Relaxed structures from a DFT study of gaseous InCl(NH2); name: amidochloroindium

They can include metastable forms and fragments. An ion may have rearranged or come apart. Learned potentials proposed many of the starting structures.

The neutral form of InCl(NH2) (1 Cl, 2 H, 1 In and 1 N atoms, doublet), relaxed in ωB97X-D3(BJ):
5
pbc="F F F"
In 1.109 -0.239 -0.608
Cl 0.138 -1.636 -2.233
N -0.266 0.695 0.589
H -1.073 0.114 0.79
H 0.091 1.066 1.461

The cation of InCl(NH2) (1 Cl, 2 H, 1 In and 1 N atoms, charge +1, singlet), relaxed in ωB97X-D3(BJ):
5
pbc="F F F"
In 0.168 -0.509 -0.734
Cl 0.566 -1.732 -2.517
N -0.201 0.744 0.699
H -1.082 0.611 1.185
H 0.55 0.886 1.366

The anion of InCl(NH2) (1 Cl, 2 H, 1 In and 1 N atoms, charge -1, singlet), relaxed in ωB97X-D3(BJ):
5
pbc="F F F"
In 1.468 -0.044 -0.553
Cl 0.007 -1.606 -1.984
N -0.225 0.585 0.564
H -1.092 0.065 0.489
H -0.159 1 1.485
